Relaxed structures from a DFT study of an O vacancy near the interface of amorphous HfO2 on amorphous In3GaZn2O8

They can include metastable forms and reference structures, such as a clean host or a free molecule. Learned potentials proposed many of the starting structures, and made any amorphous part.

A reaction's end (Ga10Hf40In30O159Zn20), relaxed in HSE06:
259
Lattice="11 0 0 0 11 0 0 0 26.6804" pbc="T T T"
O 5.1 3.18 0.082
O 4.327 5.834 0.329
In 1.688 9.335 0.278
Ga 0.842 4.086 0.711
O 3.458 8.352 0.66
O 10.49 5.405 0.887
In 9.654 1.842 0.993
O 0.387 7.836 1.119
Zn 4.924 1.54 1.175
O 6.993 5.4 1.428
O 7.487 9.703 1.412
Zn 6.884 7.566 1.508
O 8.855 7.385 1.582
In 9.651 9.406 1.81
O 0.544 2.662 1.929
Zn 5.712 4.032 1.941
O 1.946 5.092 1.896
In 4.765 9.793 1.882
O 0.718 10.258 1.939
In 3.685 6.638 2.1
Zn 7.208 0.399 2.349
In 8.836 5.292 2.345
Ga 0.723 6.451 2.349
In 1.74 1.024 2.429
O 9.249 0.409 2.505
O 6.383 2.239 2.477
O 3.488 2.161 2.551
O 5.331 7.811 2.746
O 9.118 3.241 2.785
O 3.051 10.447 3.129
Zn 3.05 3.925 3.253
O 4.66 5.081 3.291
O 2.091 7.335 3.253
O 10.507 5.928 3.626
O 5.794 10.737 3.669
In 1.519 9.192 3.77
Zn 4.282 0.909 3.928
Zn 7.634 2.493 3.937
O 10.268 9.107 3.917
In 10.946 3.53 4.008
O 0.632 1.36 4.321
O 7.932 5.665 4.268
In 9.913 0.151 4.546
In 5.769 6.566 4.581
O 1.844 4.045 4.736
In 9.229 7.39 4.674
O 7.27 8.102 4.847
O 8.006 0.728 4.959
In 6.618 9.919 5.381
O 3.447 1.332 5.569
O 7.043 3.122 5.697
O 9.792 3.727 5.682
O 3.825 6.898 5.664
O 1.83 9.219 5.812
Ga 8.067 4.678 5.876
In 2.587 5.275 6.226
In 1.515 1.156 6.29
O 6.293 5.541 6.326
O 4.734 9.691 6.415
O 10.669 0.033 6.528
O 9.877 7.908 6.562
Ga 3.36 8.435 6.562
In 7.61 1.447 6.943
Zn 5.486 3.601 6.872
Ga 4.235 0.392 6.961
Zn 0.292 9.152 7
O 7.467 10.373 7.227
O 5.555 1.567 7.414
O 3.814 4.258 7.497
O 8.77 5.306 7.497
O 1.007 5.514 7.494
In 10.557 3.98 7.689
O 2.704 0.285 7.949
O 0.831 2.26 7.945
Ga 9.128 7.039 7.956
O 9.067 2.304 8.08
Zn 6.35 6.061 8.149
O 2.842 8.08 8.306
In 10.279 0.569 8.575
O 7.517 7.562 8.746
O 6.322 4.084 8.804
O 0.458 9.754 8.88
Zn 1.461 6.712 8.992
In 7.02 9.669 9.1
O 10.396 7.015 9.298
Zn 5.421 1.334 9.428
Zn 2.118 1.923 9.38
In 4.296 4.461 9.538
In 2.595 9.781 9.541
O 5.009 10.4 9.586
O 7.285 1.262 9.744
In 8.009 3.363 9.749
O 10.029 4.232 9.804
O 5.26 6.41 9.816
O 9.026 10.039 9.753
O 3.975 2.456 9.899
O 2.652 5.642 10.26
Ga 10.488 8.792 10.274
O 10.423 1.191 10.525
O 1.308 8.018 10.728
O 2.31 0.438 10.762
Ga 9.794 5.9 10.789
In 6.993 7.045 10.971
In 3.768 7.184 11.098
O 1.642 2.958 11.2
O 8 5.265 11.165
O 6.624 9.057 11.163
In 8.519 0.587 11.258
O 9.153 7.657 11.333
O 3.558 9.137 11.547
Ga 5.149 10.125 11.54
In 10.605 3.025 11.582
O 8.513 2.708 11.773
Zn 0.748 0.376 11.859
In 3.556 1.915 11.934
O 4.031 4.054 12.126
In 2.027 4.778 12.119
O 10.794 9.68 12.101
O 5.417 0.877 12.228
O 10.869 5.23 12.179
O 5.385 6.74 12.53
In 1.312 8.31 12.798
Zn 8.052 4.215 12.906
O 8.049 10.691 13.021
In 9.11 8.792 13.088
O 10.822 1.517 13.163
O 2.576 6.583 13.202
Ga 4.972 5.091 13.269
O 2.615 1.006 13.574
O 5.196 9.851 13.667
O 6.394 4.093 13.793
O 10.687 7.49 13.878
O 1.23 3.935 13.966
Zn 5.863 8.042 13.956
O 7.721 7.738 14.1
Hf 6.362 0.405 14.203
Zn 3.372 10.363 14.329
O 9.193 4.611 14.424
Hf 10.976 5.582 14.387
Zn 9.788 0.742 14.697
Hf 1.191 2.034 14.689
O 2.226 8.764 14.671
O 4.328 5.294 15.011
O 5.218 1.921 15.088
Hf 3.138 6.981 15.341
O 8.081 0.432 15.385
O 0.493 10.959 15.392
Zn 8.297 6.706 15.559
O 10.44 2.445 15.669
O 4.894 7.971 15.656
Hf 5.835 3.884 15.763
O 1.488 5.916 15.844
O 2.469 2.385 16.23
O 5.865 10.759 16.176
O 10.011 5.945 16.272
O 3.119 10.724 16.284
O 7.496 2.791 16.379
Hf 9.253 3.87 16.442
O 6.982 5.425 16.382
Hf 1.372 9.735 16.654
Hf 4.352 1.208 16.838
O 7.647 7.92 17.059
Hf 5.82 8.923 17.181
Hf 7.798 0.905 17.309
O 4.688 3.38 17.337
O 2.519 7.825 17.285
O 10.81 8.285 17.373
O 0.14 4.104 17.609
Hf 0.653 6.414 17.667
O 9.486 10.671 17.66
Hf 2.013 3.306 17.915
O 8.631 4.631 18.236
O 5.962 1.266 18.319
O 9.246 2.057 18.261
Hf 7.086 6.011 18.343
Hf 9.049 8.796 18.329
O 5.311 7.372 18.403
O 4.501 9.883 18.504
O 7.232 10.013 18.498
O 1.297 10.656 18.463
O 3.371 1.882 18.666
O 2.196 5.174 18.718
O 0.901 2.112 19.117
Hf 10.494 0.546 19.228
O 5.977 4.809 19.327
Hf 3.603 8.12 19.323
Hf 5.25 2.99 19.433
Hf 10.058 3.653 19.441
O 10.685 5.851 19.515
O 8.364 7.169 19.486
O 1.48 7.691 19.714
O 10.015 9.476 19.995
Hf 5.912 10.688 20.006
Hf 2.518 0.643 20.058
O 6.811 2.451 20.541
Hf 1.533 5.764 20.641
O 4.534 1.032 20.695
O 9.853 1.914 20.718
O 3.616 6.601 20.68
O 2.742 9.67 20.694
O 8.737 4.463 20.761
O 5.125 9.018 20.866
O 0.669 0.154 20.987
O 0.513 3.971 21.021
O 4.276 3.692 21.131
Hf 9.31 6.319 21.133
Hf 0.724 9.05 21.168
O 7.357 10.657 21.343
O 2.327 1.893 21.682
O 0.111 6.963 21.878
Hf 7.499 3.468 22.028
Hf 0.36 2.118 22.066
O 8.054 7.608 22.066
Hf 4.385 5.472 22.231
O 6.407 5.172 22.374
O 2.262 5.602 22.537
Hf 3.947 9.054 22.522
Hf 4.174 2.165 22.605
Hf 8.241 9.529 22.611
O 1.995 8.514 22.771
O 10.248 9.407 22.781
O 4.246 10.987 23.037
O 8.834 5.353 23.095
O 4.908 7.325 23.208
O 6.198 2.294 23.299
O 8.892 2.588 23.317
O 0.599 0.676 23.706
O 4.1 4.033 23.663
Hf 7.215 6.614 23.733
O 0.439 3.229 23.791
Hf 1.368 6.857 23.827
O 7.259 8.684 24.189
O 8.577 10.894 24.251
O 3.205 1.811 24.447
Hf 9.763 4.175 24.518
Hf 7.55 1.723 24.74
O 3.796 9.143 24.719
Hf 10.529 10.242 24.675
O 10.926 5.903 24.892
O 5.755 5.79 25.009
O 2.849 6.305 25.007
Hf 4.067 0.08 25.071
O 0.614 8.501 25.214
O 6.048 0.259 25.267
Hf 1.206 1.864 25.272
O 8.025 3.554 25.478
O 8.379 6.367 25.462
Hf 4.503 7.415 25.609
Hf 3.91 4.349 25.654
Hf 7.392 9.854 26.025
O 10.886 0.538 26.193
O 10.602 3.103 26.188
O 2.162 3.534 26.209
O 9.353 9.142 26.182
O 2.425 0.224 26.3
Zn 7.024 4.996 26.264
Hf 10.047 7.119 26.348
O 6.087 8.335 26.49
O 8.046 0.978 26.614
